Relaxed point defects in CaLa2Te4 (I-42d)

Each is one defect in a periodic cell, named by the atoms that it adds and removes. Nearby atoms may have rearranged, and its site needn't be the most stable one. Unless it was free, the lattice is the bulk crystal's, which may come from another functional.

Te in place of one Ca atom (Ca7La16Te33, charge -3, atomic moments summing to 0.6 μB), relaxed in r2SCAN+rVV10:
56
Lattice="-9.598 9.598 0 9.598 9.598 0 0 9.598 -9.7342" pbc="T T T"
Ca -0.018 19.324 -9.572
Te 3.034 18.53 -9.256
Te -3.106 19.915 -9.255
Te -6.353 18.289 -9.223
Te 6.39 19.808 -9.205
La 3.132 11.855 -8.693
La -3.531 16.754 -8.568
La 6.104 16.733 -8.517
La 3.609 21.564 -8.506
Te -3.021 13.64 -7.842
Te -6.516 15.027 -7.777
Te 3.167 15.104 -7.812
Te -2.991 23.277 -7.753
Ca 0.032 23.979 -7.199
Ca 0.024 14.405 -7.07
Te -0.69 7.845 -6.769
Te 0.631 11.335 -6.663
Te -0.703 17.452 -6.747
Te 0.717 20.923 -6.69
La 2.43 17.905 -6.161
La -2.449 20.419 -6.168
La -2.425 10.759 -6.13
La -7.192 17.934 -6.145
Te 4.039 11.319 -5.499
Te -5.499 11.293 -5.355
Te -4.111 17.379 -5.429
Te 5.519 17.429 -5.405
Ca 4.83 14.333 -4.875
Ca -4.852 14.355 -4.847
Te 1.754 15.032 -4.367
Te -1.774 13.671 -4.335
Te -7.889 15.054 -4.3
Te 7.874 13.608 -4.247
La -1.267 7.179 -3.673
La 1.221 11.984 -3.616
La -1.188 16.746 -3.6
La -8.434 11.881 -3.368
Te 1.821 18.334 -3.124
Te -1.895 19.776 -3.147
Te 1.729 8.911 -3.037
Te -1.75 10.314 -2.981
Ca -4.793 9.544 -2.455
Ca 4.762 9.564 -2.499
Te -4.104 6.468 -1.964
Te -5.527 12.638 -1.903
Te 4.122 12.63 -1.929
Te -4.081 16.108 -1.934
La 2.407 6.263 -1.224
La -2.403 13.164 -1.164
La 2.395 15.606 -1.191
La 7.306 12.743 -1.139
Te -0.749 6.886 -0.578
Te 0.488 0.995 -0.515
Te 0.722 12.674 -0.485
Te -0.703 16.089 -0.497
Te 0.635 3.914 -0.31

Te in place of one Ca atom (Ca7La16Te33, charge -5, atomic moments summing to 0.5 μB), relaxed in r2SCAN+rVV10:
56
Lattice="-9.598 9.598 0 9.598 9.598 0 0 9.598 -9.7342" pbc="T T T"
Ca -0.026 19.382 -9.478
Te 2.998 18.582 -9.252
Te -3.111 19.913 -9.255
Te -6.344 18.262 -9.242
Te 6.332 19.755 -9.186
La 2.989 11.797 -8.775
La -3.511 16.743 -8.594
La 6.107 16.694 -8.525
La 3.696 21.591 -8.538
Te -2.956 13.643 -7.855
Te -6.499 15.023 -7.774
Te 3.199 15.11 -7.816
Te -2.934 23.298 -7.743
Ca 0.062 14.419 -7.138
Ca 0.065 23.967 -7.145
Te -0.676 7.835 -6.765
Te -0.699 17.45 -6.732
Te 0.624 11.364 -6.611
Te 0.733 20.934 -6.639
La -2.42 10.741 -6.158
La 2.436 17.942 -6.159
La -2.438 20.456 -6.179
La -7.178 17.932 -6.149
Te 4.029 11.323 -5.541
Te -5.457 11.289 -5.422
Te -4.105 17.361 -5.448
Te 5.529 17.419 -5.429
Ca 4.828 14.324 -4.888
Ca -4.874 14.332 -4.806
Te 1.767 15.04 -4.382
Te 7.825 13.634 -4.251
Te -1.787 13.69 -4.317
Te -7.903 15.05 -4.284
La -1.279 7.17 -3.672
La 1.22 12.015 -3.597
La -1.151 16.733 -3.591
Te -1.928 19.727 -3.185
Te 1.728 8.958 -3.066
La -8.628 11.877 -3.144
Te 1.829 18.345 -3.129
Te -1.753 10.311 -3.006
Ca -4.809 9.57 -2.525
Ca 4.755 9.573 -2.503
Te -4.129 6.526 -1.995
Te 4.147 12.644 -1.952
Te -5.509 12.596 -1.934
Te -4.073 16.113 -1.935
La 2.395 6.357 -1.218
La -2.42 13.137 -1.162
La 2.403 15.599 -1.201
La 7.47 12.587 -1.119
Te -0.766 7.005 -0.591
Te 0.726 12.678 -0.479
Te -0.718 16.039 -0.507
Te 0.319 0.806 -0.391
Te 0.746 3.997 -0.333

Te in place of one La atom (Ca8La15Te33, charge +1), relaxed in r2SCAN+rVV10:
56
Lattice="-9.598 9.598 0 9.598 9.598 0 0 9.598 -9.7342" pbc="T T T"
Te -2.948 19.879 -9.248
Te 6.516 19.91 -9.205
Te 3.104 18.392 -9.144
Te -6.471 18.565 -9.117
Te 3.144 12.049 -8.53
La 6.05 16.753 -8.507
La -3.543 16.86 -8.514
La 3.565 21.589 -8.527
Te 3.097 15.051 -7.955
Te -6.501 15.179 -7.906
Te -3.088 13.698 -7.796
Te -3.009 23.309 -7.767
Ca -0.018 14.438 -7.305
Ca 0.03 24.032 -7.287
Te -0.703 7.902 -6.758
Te 0.67 11.293 -6.841
Te -0.675 17.479 -6.765
Te 0.72 20.935 -6.813
La 2.413 8.395 -6.054
La -2.408 20.446 -6.129
La -2.459 10.828 -6.037
La 2.383 18.054 -6.006
Te 3.997 11.471 -5.558
Te 5.484 17.5 -5.386
Te -4.077 17.552 -5.364
Te -5.531 11.41 -5.299
Ca -4.756 14.494 -5.036
Ca 4.84 14.434 -4.881
Te -7.831 15.089 -4.411
Te 1.738 15.108 -4.435
Te -1.731 13.68 -4.331
Te 7.895 13.68 -4.335
La 1.207 12.005 -3.683
La -1.203 7.19 -3.646
La -8.397 12 -3.65
La -1.206 16.795 -3.643
Te -1.71 10.3 -2.957
Te -1.756 19.916 -2.955
Te 1.759 8.903 -2.917
Te 1.719 18.497 -2.877
Ca -4.769 9.571 -2.377
Ca 4.846 9.502 -2.304
Te 4.12 12.589 -2.033
Te -4.099 6.506 -1.921
Te -4.07 16.032 -1.945
Te -5.584 12.552 -1.697
La 2.405 6.004 -1.294
La 2.388 15.564 -1.294
La -2.394 13.134 -1.156
La 7.133 13.168 -1.204
Te 0.673 3.061 -0.534
Te -0.699 6.495 -0.511
Te 0.749 12.658 -0.534
Te -0.68 16.109 -0.5
Ca 0.04 9.556 -0.024
Ca -0.016 19.158 0.001

Te in place of one La atom (Ca8La15Te33, charge -1), relaxed in r2SCAN+rVV10:
56
Lattice="-9.598 9.598 0 9.598 9.598 0 0 9.598 -9.7342" pbc="T T T"
Ca 0.06 9.657 -9.613
Te -2.802 19.83 -9.283
Te 6.513 19.895 -9.253
Te 3.117 18.407 -9.153
Te -6.35 18.655 -9.103
La 6.074 16.747 -8.539
La -3.512 16.847 -8.529
Te -5.989 21.554 -8.512
La 3.556 21.581 -8.524
Te 3.225 14.966 -7.908
Te -6.491 15.197 -7.912
Te -3.094 13.695 -7.8
Te -2.823 23.362 -7.775
Ca 0.066 14.329 -7.417
Ca 0.12 24.033 -7.258
Te -0.695 7.858 -6.779
Te -0.662 17.401 -6.781
Te 0.711 20.905 -6.793
Te 0.494 11.288 -6.726
La -2.454 20.479 -6.171
La 2.386 8.467 -6.074
La -2.512 10.778 -6.07
La 2.384 18.016 -6.029
Te 3.955 11.421 -5.525
Te -4.095 17.536 -5.398
Te 5.486 17.464 -5.402
Te -5.563 11.394 -5.289
Ca 4.805 14.396 -4.993
Ca -4.786 14.476 -5.038
Te -7.839 15.086 -4.383
Te 1.714 15.088 -4.439
Te -1.808 13.683 -4.293
Te 7.856 13.703 -4.345
La -1.2 7.193 -3.66
La 1.102 11.99 -3.703
La -1.225 16.789 -3.659
La 1.13 21.586 -3.6
Te -1.753 10.283 -2.975
Te -1.792 19.905 -3.028
Te 1.742 8.889 -2.92
Te 1.72 18.478 -2.888
Ca 4.82 9.526 -2.377
Ca -4.797 9.595 -2.405
Te 4.038 12.595 -1.997
Te -4.119 6.532 -1.929
Te -4.101 16.055 -1.946
Te -5.645 12.55 -1.722
La 7.09 13.207 -1.255
La 2.385 15.525 -1.314
La 2.397 5.92 -1.22
La -2.451 13.106 -1.15
Te 0.496 3.091 -0.583
Te -0.697 6.525 -0.528
Te 0.706 12.679 -0.528
Te -0.651 16.185 -0.528
Ca 0.121 9.547 -0.048

Te in place of one La atom (Ca8La15Te33, charge -3), relaxed in r2SCAN+rVV10:
56
Lattice="-9.598 9.598 0 9.598 9.598 0 0 9.598 -9.7342" pbc="T T T"
Ca 0.197 9.782 -9.706
Te 6.587 19.899 -9.27
Te 3.097 18.457 -9.233
Te -2.92 19.828 -9.197
Te -6.524 20.518 -9.242
Te -6.393 17.824 -8.941
La -3.385 16.734 -8.484
La 6.065 16.786 -8.52
La 3.608 21.499 -8.542
Te -2.982 13.651 -7.793
Te -6.509 14.9 -7.806
Te 3.162 15.08 -7.831
Te -2.969 23.322 -7.819
Ca 0.131 14.391 -7.376
Ca 0.02 24.031 -7.252
Te -0.633 7.931 -6.783
Te 0.663 20.905 -6.792
Te 0.551 11.399 -6.672
Te -0.643 17.427 -6.742
La -2.461 10.78 -6.066
La 2.449 17.952 -6.077
La -2.511 20.468 -6.118
La 2.416 8.703 -5.99
Te -5.544 11.297 -5.425
Te -4.089 17.474 -5.411
Te 5.542 17.451 -5.402
Te 4.055 11.364 -5.255
Ca 4.778 14.385 -5.11
Ca -4.826 14.409 -4.928
Te 7.845 13.738 -4.378
Te 1.733 15.101 -4.383
Te -7.892 15.207 -4.39
Te -1.77 13.741 -4.298
La -1.22 7.236 -3.667
La -8.377 12.059 -3.676
La 1.123 12.032 -3.641
La -1.198 16.831 -3.619
Te -1.723 19.951 -3.001
Te 1.677 8.941 -2.862
Te -1.828 10.317 -2.943
Te 1.784 18.501 -2.88
Ca 4.809 9.664 -2.481
Te -5.508 12.895 -2.172
Ca -4.9 9.784 -1.97
Te -4.09 6.572 -1.934
Te 4.048 12.67 -1.898
Te -4.061 16.233 -1.919
La 7.114 13.263 -1.266
La 2.41 15.459 -1.267
La 2.445 5.98 -1.203
La -2.494 13.189 -1.194
Te 0.531 3.27 -0.68
Te -0.675 6.598 -0.533
Te 0.643 12.676 -0.518
Te -0.642 16.187 -0.502
Ca 0.053 9.608 -0.012

Te in place of one La atom (Ca8La15Te33, charge -5), relaxed in r2SCAN+rVV10:
56
Lattice="-9.598 9.598 0 9.598 9.598 0 0 9.598 -9.7342" pbc="T T T"
Te -6.463 18.371 -9.49
Te -2.765 19.77 -9.389
Te 3.094 18.567 -9.212
Te 6.604 19.924 -9.213
La -3.549 16.818 -8.593
La 6.093 16.811 -8.55
La 3.466 21.661 -8.368
Te 3.111 15.231 -7.937
Te -2.75 23.476 -7.879
Te -3.047 13.715 -7.781
Te -6.516 15.183 -7.766
Te -5.512 21.211 -7.742
Ca 0.101 14.406 -7.464
Ca 0.133 24.07 -7.151
Te -0.548 7.977 -6.803
Te -0.677 17.396 -6.845
Te 0.574 20.882 -6.767
Te 0.553 11.485 -6.68
La 2.659 9.062 -6.347
La -2.821 20.529 -6.261
La -2.443 10.788 -6.083
La 2.405 17.944 -6.141
Ca 4.628 14.115 -5.525
Te -4.106 17.436 -5.462
Te 5.522 17.377 -5.44
Te -5.538 11.254 -5.343
Ca -4.891 14.389 -4.845
Te 4.049 11.249 -4.494
Te 7.737 13.698 -4.381
Te -7.951 15.015 -4.352
Te 1.764 15.038 -4.394
Te -1.818 13.709 -4.273
La -1.179 7.17 -3.732
La -1.237 16.834 -3.721
La 1.124 11.968 -3.551
La 1.087 21.546 -3.648
Te 1.703 8.777 -2.996
Te -1.757 10.268 -3.016
Te 1.682 18.449 -3.047
Te -1.841 19.914 -3.018
Ca -4.846 9.625 -2.362
Ca 4.749 9.636 -2.062
Te -4.068 6.547 -1.986
Te -5.603 12.683 -2.025
Te -4.122 16.157 -1.942
Te 4.063 12.799 -1.554
La 2.408 5.874 -1.272
La -2.424 3.641 -1.221
La -2.583 13.1 -1.197
La 2.411 15.567 -1.226
Te -0.674 6.492 -0.575
Te -0.692 16.215 -0.604
Te 0.635 3.045 -0.549
Te 0.587 12.708 -0.476
Ca 0.134 9.537 -0.14
Ca -9.504 9.616 -0.01

Te in place of one La atom (Ca8La15Te33, charge -2, atomic moments summing to 0.6 μB), relaxed in r2SCAN+rVV10:
56
Lattice="-9.598 9.598 0 9.598 9.598 0 0 9.598 -9.7342" pbc="T T T"
Ca 0.217 9.824 -9.712
Ca 0.06 19.214 -9.726
Te 6.578 19.894 -9.271
Te -6.455 20.761 -9.256
Te 3.116 18.501 -9.215
Te -2.923 19.839 -9.239
Te -6.365 18.036 -8.977
La -3.397 16.771 -8.474
La 6.047 16.777 -8.515
La 3.588 21.574 -8.519
Te -3.025 13.669 -7.784
Te -6.528 15.064 -7.788
Te 3.134 15.095 -7.824
Te -2.997 23.307 -7.83
Ca 0.106 14.368 -7.341
Ca -0.008 24.025 -7.265
Te -0.661 7.896 -6.762
Te 0.675 20.924 -6.799
Te 0.624 11.318 -6.745
Te -0.644 17.448 -6.747
La -2.435 10.784 -6.092
La 2.444 17.964 -6.079
La -2.505 20.452 -6.133
La 2.413 8.45 -5.92
Te -5.533 11.327 -5.389
Te -4.048 17.439 -5.383
Te 5.525 17.456 -5.377
Te 4.039 11.266 -5.306
Ca 4.749 14.33 -5.138
Ca -4.795 14.403 -4.924
Te 7.82 13.734 -4.39
Te 1.735 15.108 -4.378
Te -1.738 13.716 -4.319
Te -7.88 15.157 -4.343
La 1.17 12.003 -3.68
La 1.163 21.636 -3.667
La -1.246 7.22 -3.649
La -1.191 16.818 -3.626
Te -1.774 10.325 -2.964
Te -1.725 19.93 -3.004
Te 1.791 18.511 -2.871
Te 1.686 8.915 -2.837
Ca 4.821 9.64 -2.484
Ca -4.8 9.692 -2.183
Te -5.555 12.794 -2.009
Te -4.103 6.566 -1.911
Te 4.023 12.662 -1.922
Te -4.073 16.158 -1.927
La 7.071 13.26 -1.27
La 2.4 15.513 -1.266
La 2.412 6.008 -1.163
La -2.437 13.179 -1.184
Te 0.469 3.311 -0.696
Te -0.704 6.616 -0.513
Te 0.68 12.688 -0.524
Te -0.646 16.213 -0.495

Ca in place of one Te atom (Ca9La16Te31, charge +2), loosely relaxed in r2SCAN+rVV10:
56
Lattice="-9.598 9.598 0 9.598 9.598 0 0 9.598 -9.7342" pbc="T T T"
Ca 0.023 19.177 -9.707
Te -3.024 19.905 -9.262
Te 3.089 18.467 -9.215
Te 6.568 19.93 -9.189
Te -6.677 18.624 -9.037
La -5.625 21.707 -8.723
La 3.589 21.579 -8.554
La -3.584 16.815 -8.508
La 5.998 16.821 -8.522
Te -3.094 13.702 -7.793
Te -6.507 15.089 -7.822
Te 3.07 15.064 -7.803
Te -2.98 23.327 -7.781
Ca -0.088 14.557 -7.25
Ca 0.032 24.04 -7.251
Ca 0.992 11.031 -7.248
Te -0.722 17.545 -6.778
Te 0.656 20.944 -6.781
Te -0.552 8.26 -6.747
La 2.411 17.966 -6.089
La -2.461 20.443 -6.087
La -2.489 10.886 -5.989
La -7.027 17.65 -5.92
Te 3.743 11.321 -5.555
Te -5.587 11.311 -5.382
Te 5.539 17.472 -5.387
Te -3.997 17.47 -5.319
Ca -4.78 14.35 -4.852
Ca 4.755 14.389 -4.863
Te -1.748 13.708 -4.358
Te 1.697 15.101 -4.376
Te 7.855 13.708 -4.343
Te -7.902 15.029 -4.317
La -1.212 16.757 -3.652
La -1.203 7.237 -3.637
La 1.107 12.025 -3.586
La 1.147 21.551 -3.637
Te -1.78 19.922 -2.987
Te 1.718 8.871 -2.925
Te -1.727 10.323 -2.909
Te 1.742 18.458 -2.937
Ca -4.795 9.607 -2.471
Ca 4.778 9.58 -2.339
Te -5.515 12.719 -2.034
Te 4.096 12.667 -1.969
Te -4.118 6.563 -1.899
Te -4.093 16.131 -1.905
La -2.345 13.205 -1.263
La -2.417 3.6 -1.187
La 2.405 6.029 -1.191
La 2.399 15.591 -1.214
Te -0.709 6.5 -0.49
Te 0.718 12.673 -0.483
Te -0.716 16.065 -0.46
Ca -0.126 19.053 -0.449
Te 0.692 2.94 -0.253

Ca in place of one Te atom (Ca9La16Te31, charge +4), relaxed in r2SCAN+rVV10:
56
Lattice="-9.598 9.598 0 9.598 9.598 0 0 9.598 -9.7342" pbc="T T T"
Ca 0.03 19.153 -9.695
Te -3.024 19.907 -9.277
Te 3.114 18.46 -9.225
Te 6.579 19.923 -9.189
Te -6.689 18.621 -9.05
La -5.606 21.718 -8.755
La 3.584 21.576 -8.567
La -3.59 16.82 -8.506
La 5.997 16.803 -8.538
Te -3.081 13.684 -7.773
Te -6.486 15.081 -7.809
Te 3.112 15.079 -7.821
Te -2.969 23.312 -7.795
Ca 0.948 10.883 -7.393
Ca -0.043 14.687 -7.362
Ca 0.047 24.032 -7.238
Te -0.727 17.586 -6.79
Te 0.671 20.937 -6.775
Te -0.555 8.334 -6.71
La 2.423 17.951 -6.094
La -2.416 20.467 -6.103
La -2.7 10.833 -5.994
La -7.012 17.628 -5.906
Te 3.448 11.357 -5.66
Te -5.657 11.302 -5.367
Te 5.541 17.439 -5.38
Te -3.984 17.545 -5.314
Ca -4.765 14.375 -4.872
Ca 4.744 14.39 -4.865
Te -1.605 13.595 -4.501
Te 1.696 15.073 -4.377
Te 7.846 13.707 -4.349
Te -7.907 15.014 -4.321
La -1.176 16.746 -3.675
La -1.198 7.228 -3.619
La 1.127 21.551 -3.619
La 1.164 11.998 -3.405
Te 1.737 18.446 -2.952
Te -1.78 19.921 -3.003
Te 1.731 8.858 -2.904
Te -1.722 10.337 -2.936
Ca -4.799 9.584 -2.451
Ca 4.805 9.537 -2.286
Te -5.517 12.714 -2.067
Te 4.116 12.64 -1.997
Te -4.048 16.072 -1.961
Te -4.11 6.547 -1.893
La -2.355 13.197 -1.28
La -2.418 3.591 -1.184
La 2.43 6.045 -1.209
La 2.406 15.599 -1.213
Te -0.703 6.482 -0.498
Te -0.719 16.048 -0.451
Ca -0.143 19.025 -0.52
Te 0.719 12.684 -0.413
Te 0.704 2.936 -0.176

Ca in place of one Te atom (Ca9La16Te31, charge -2), relaxed in r2SCAN+rVV10:
56
Lattice="-9.598 9.598 0 9.598 9.598 0 0 9.598 -9.7342" pbc="T T T"
Ca 0.024 19.177 -9.723
Te 3.077 18.46 -9.221
Te -2.993 19.863 -9.242
Te 6.532 19.926 -9.232
Te -6.663 18.603 -9.086
La -5.563 21.742 -8.778
La 3.561 21.58 -8.553
La -3.585 16.814 -8.513
La 6.014 16.808 -8.5
Te -3.092 13.711 -7.8
Te -6.514 15.078 -7.812
Te 3.091 15.071 -7.774
Te -2.936 23.35 -7.759
Ca 1.079 10.948 -7.279
Ca -0.046 14.449 -7.179
Ca 0.033 24.066 -7.239
Te -0.571 8.23 -6.837
Te -0.677 17.48 -6.808
Te 0.616 20.931 -6.748
La 2.408 17.994 -6.095
La -2.565 20.42 -6.118
La -2.429 10.876 -6.027
La -7.04 17.701 -5.887
Te 3.762 11.331 -5.565
Te -5.556 11.3 -5.415
Te 5.536 17.452 -5.37
Te -3.983 17.448 -5.327
Ca -4.82 14.38 -4.873
Ca 4.765 14.352 -4.907
Te -1.766 13.711 -4.338
Te 7.854 13.712 -4.317
Te -7.901 15.052 -4.311
Te 1.72 15.112 -4.343
La -1.14 7.232 -3.682
La 1.079 12 -3.685
La -1.225 16.759 -3.673
La 1.148 21.575 -3.639
Te -1.782 19.912 -3.003
Te 1.706 8.877 -2.9
Te -1.767 10.293 -2.923
Te 1.754 18.485 -2.931
Ca -4.795 9.608 -2.436
Ca 4.76 9.582 -2.361
Te -5.543 12.727 -2.118
Te 4.11 12.657 -1.984
Te -4.126 6.558 -1.902
Te -4.108 16.153 -1.885
La -2.389 3.598 -1.18
La 2.394 5.944 -1.187
La -2.451 13.206 -1.218
La 2.392 15.559 -1.209
Te -0.723 6.496 -0.52
Te 0.711 12.648 -0.5
Te -0.724 16.055 -0.499
Ca -0.151 19.051 -0.446
Te 0.717 2.949 -0.224

Ca in place of one Te atom (Ca9La16Te31, charge +3, atomic moments summing to 0.3 μB), loosely relaxed in r2SCAN+rVV10:
56
Lattice="-9.598 9.598 0 9.598 9.598 0 0 9.598 -9.7342" pbc="T T T"
Ca 0.027 19.169 -9.705
Te -3.022 19.906 -9.261
Te 3.101 18.472 -9.215
Te 6.574 19.931 -9.182
Te -6.679 18.622 -9.044
La -5.606 21.717 -8.745
La 3.591 21.581 -8.554
La -3.587 16.823 -8.502
La 6 16.821 -8.517
Te -3.092 13.707 -7.774
Te -6.5 15.086 -7.817
Te 3.087 15.071 -7.811
Te -2.976 23.329 -7.782
Ca 0.966 10.924 -7.322
Ca -0.071 14.592 -7.263
Ca 0.042 24.033 -7.249
Te -0.721 17.562 -6.785
Te 0.667 20.945 -6.774
Te -0.548 8.282 -6.729
La 2.417 17.964 -6.088
La -2.435 20.453 -6.09
La -2.549 10.89 -5.987
La -7.013 17.634 -5.908
Te 3.592 11.339 -5.631
Te -5.606 11.307 -5.372
Te 5.543 17.468 -5.379
Te -3.987 17.514 -5.306
Ca -4.781 14.37 -4.853
Ca 4.746 14.393 -4.866
Te -1.713 13.704 -4.383
Te 1.69 15.09 -4.379
Te 7.848 13.709 -4.343
Te -7.908 15.024 -4.309
La -1.192 16.775 -3.657
La -1.203 7.238 -3.624
La 1.142 21.555 -3.622
La 1.107 12.011 -3.546
Te -1.785 19.933 -2.989
Te 1.723 8.873 -2.914
Te -1.73 10.335 -2.913
Te 1.742 18.455 -2.94
Ca -4.796 9.6 -2.478
Ca 4.789 9.563 -2.283
Te -5.509 12.723 -2.053
Te 4.098 12.653 -1.992
Te -4.112 6.558 -1.892
Te -4.071 16.113 -1.916
La -2.349 13.212 -1.264
La -2.424 3.6 -1.177
La 2.416 6.051 -1.192
La 2.402 15.589 -1.216
Te -0.708 6.487 -0.487
Te 0.723 12.674 -0.466
Te -0.717 16.059 -0.452
Ca -0.134 19.039 -0.486
Te 0.703 2.929 -0.201

Ca in place of one Te atom (Ca9La16Te31, charge +1, atomic moments summing to 0.5 μB), loosely relaxed in r2SCAN+rVV10:
56
Lattice="-9.598 9.598 0 9.598 9.598 0 0 9.598 -9.7342" pbc="T T T"
Ca 0.024 19.182 -9.704
Te 3.097 18.48 -9.214
Te -3.015 19.88 -9.243
Te 6.572 19.926 -9.196
Te -6.671 18.606 -9.066
La -5.625 21.743 -8.728
La -3.597 16.816 -8.508
La 6.015 16.819 -8.505
La 3.582 21.594 -8.548
Te -3.095 13.712 -7.792
Te -6.511 15.107 -7.81
Te 3.073 15.099 -7.792
Te -2.951 23.359 -7.758
Ca 1.026 11.002 -7.277
Ca -0.072 14.527 -7.248
Ca 0.043 24.051 -7.247
Te -0.589 8.211 -6.778
Te -0.721 17.532 -6.781
Te 0.652 20.941 -6.763
La 2.408 17.97 -6.091
La -2.497 20.445 -6.094
La -2.458 10.885 -5.997
La -7.056 17.737 -5.891
Te 3.774 11.328 -5.554
Te -5.568 11.306 -5.398
Te 5.53 17.472 -5.374
Te -4.002 17.453 -5.322
Ca -4.786 14.359 -4.853
Ca 4.76 14.377 -4.879
Te 1.701 15.094 -4.367
Te -1.738 13.698 -4.341
Te 7.858 13.71 -4.325
Te -7.901 15.047 -4.318
La -1.214 16.759 -3.661
La -1.199 7.236 -3.64
La 1.123 11.983 -3.624
La 1.151 21.561 -3.636
Te -1.785 19.92 -2.991
Te 1.71 8.851 -2.879
Te -1.743 10.312 -2.91
Te 1.746 18.464 -2.943
Ca -4.796 9.614 -2.466
Ca 4.77 9.588 -2.341
Te -5.537 12.721 -2.078
Te 4.103 12.67 -1.966
Te -4.12 6.561 -1.901
Te -4.093 16.142 -1.898
La -2.407 3.595 -1.18
La 2.408 6.007 -1.181
La -2.412 13.182 -1.216
La 2.397 15.588 -1.21
Te -0.712 6.499 -0.489
Te 0.71 12.668 -0.492
Te -0.72 16.06 -0.483
Ca -0.122 19.054 -0.461
Te 0.696 2.951 -0.276

La in place of one Te atom (Ca8La17Te31, charge +1, atomic moments summing to 1.8 μB), loosely relaxed in r2SCAN+rVV10:
56
Lattice="-9.598 9.598 0 9.598 9.598 0 0 9.598 -9.7342" pbc="T T T"
Ca 0.042 19.19 -9.724
Te 3.163 18.507 -9.212
Te -3.033 19.893 -9.228
Te -6.666 18.588 -9.107
Te 6.714 19.933 -9.129
La -5.702 21.675 -8.737
La -3.623 16.822 -8.484
La 6.04 16.831 -8.482
La 3.611 21.611 -8.547
Te -3.095 13.723 -7.775
Te -6.511 15.088 -7.805
Te 3.084 15.083 -7.805
Te -2.995 23.333 -7.784
La 0.755 10.984 -7.253
Ca 0.034 24.047 -7.256
Ca -0.057 14.569 -7.225
Te -0.721 17.565 -6.778
Te 0.657 20.947 -6.791
Te -0.628 8.079 -6.71
La 2.417 17.971 -6.117
La -2.466 20.46 -6.082
La -2.534 10.857 -5.915
La -7.069 17.751 -5.913
Te 3.698 11.334 -5.618
Te -5.612 11.323 -5.397
Te -3.997 17.507 -5.304
Te 5.506 17.454 -5.339
Ca -4.809 14.404 -4.87
Ca 4.74 14.37 -4.873
Te -1.748 13.7 -4.357
Te 1.697 15.109 -4.361
Te 7.843 13.711 -4.335
Te -7.909 15.037 -4.298
La 1.091 11.973 -3.704
La -1.2 16.773 -3.664
La 1.167 21.573 -3.65
La -1.2 7.217 -3.606
Te 1.753 18.469 -2.993
Te -1.782 19.927 -2.989
Te 1.717 8.873 -2.872
Te -1.753 10.301 -2.857
Ca -4.815 9.59 -2.428
Ca 4.782 9.57 -2.316
Te -5.479 12.724 -2.065
Te 4.14 12.647 -1.972
Te -4.106 6.546 -1.878
Te -4.062 16.131 -1.884
La -2.396 3.61 -1.166
La 2.415 6.049 -1.193
La -2.352 13.193 -1.226
La 2.401 15.559 -1.227
Te -0.708 6.512 -0.467
Te 0.75 12.652 -0.513
Te -0.703 16.057 -0.477
Ca -0.045 19.049 -0.534
Te 0.739 3.001 -0.358

La in place of one Te atom (Ca8La17Te31, charge +3, atomic moments summing to 0.9 μB), loosely relaxed in r2SCAN+rVV10:
56
Lattice="-9.598 9.598 0 9.598 9.598 0 0 9.598 -9.7342" pbc="T T T"
Ca 0.029 19.145 -9.686
Te -3.011 19.899 -9.272
Te 3.099 18.434 -9.208
Te 6.532 19.927 -9.209
Te -6.707 18.664 -9.054
La -5.601 21.674 -8.728
La -3.604 16.83 -8.509
La 6.007 16.813 -8.521
La 3.577 21.57 -8.539
Te -3.102 13.691 -7.796
Te 3.037 15.006 -7.802
Te -6.5 15.103 -7.831
Te -2.967 23.328 -7.786
Ca -0.124 14.668 -7.398
Ca 0.043 24.061 -7.227
La 1.045 11.205 -7.083
Te -0.567 8.316 -6.774
Te -0.731 17.578 -6.786
Te 0.666 20.946 -6.781
La 2.411 17.937 -6.083
La -2.434 20.449 -6.078
La -2.572 10.853 -6.016
La -7.027 17.725 -5.957
Te 3.792 11.344 -5.494
Te -5.618 11.285 -5.377
Te 5.537 17.446 -5.39
Te -3.981 17.471 -5.315
Ca -4.789 14.368 -4.872
Ca 4.762 14.396 -4.833
Te -1.666 13.648 -4.428
Te 1.678 15.03 -4.398
Te 7.854 13.706 -4.339
Te -7.909 15.039 -4.333
La -1.191 7.237 -3.659
La -1.194 16.755 -3.661
La 1.146 21.549 -3.634
La 1.119 11.987 -3.396
Te -1.776 19.92 -2.983
Te 1.72 8.868 -2.913
Te -1.728 10.332 -2.925
Te 1.728 18.432 -2.939
Ca -4.804 9.593 -2.503
Ca 4.793 9.559 -2.314
Te -5.514 12.709 -2.058
Te -4.126 6.567 -1.898
Te 4.087 12.664 -1.949
Te -4.073 16.095 -1.928
La -2.374 13.21 -1.268
La 2.413 6.018 -1.209
La 7.173 13.19 -1.189
La 2.399 15.594 -1.219
Te -0.719 6.498 -0.525
Te -0.721 16.058 -0.457
Te 0.706 12.672 -0.422
Ca -0.14 19.055 -0.42
Te 0.694 2.933 -0.281
